Relaxed structures from a DFT study of gaseous Sn(O)Me; name: methyloxotin

They can include metastable forms and fragments. An ion may have rearranged or come apart. Learned potentials proposed many of the starting structures.

The neutral form of Sn(O)Me (1 C, 3 H, 1 O and 1 Sn atoms, doublet), relaxed in ωB97X-D3(BJ):
6
pbc="F F F"
Sn -0.642 0.967 -1.155
O 1.005 0.589 -2.094
C -0.159 -0.235 0.599
H -0.065 -1.279 0.291
H 0.799 0.097 1.002
H -0.937 -0.14 1.357

The anion of Sn(O)Me (1 C, 3 H, 1 O and 1 Sn atoms, charge -1, singlet), relaxed in ωB97X-D3(BJ):
6
pbc="F F F"
Sn -0.315 0.453 -1.564
O 1.507 0.796 -1.847
C -0.302 -0.226 0.583
H -0.66 -1.261 0.669
H 0.725 -0.165 0.957
H -0.955 0.404 1.202
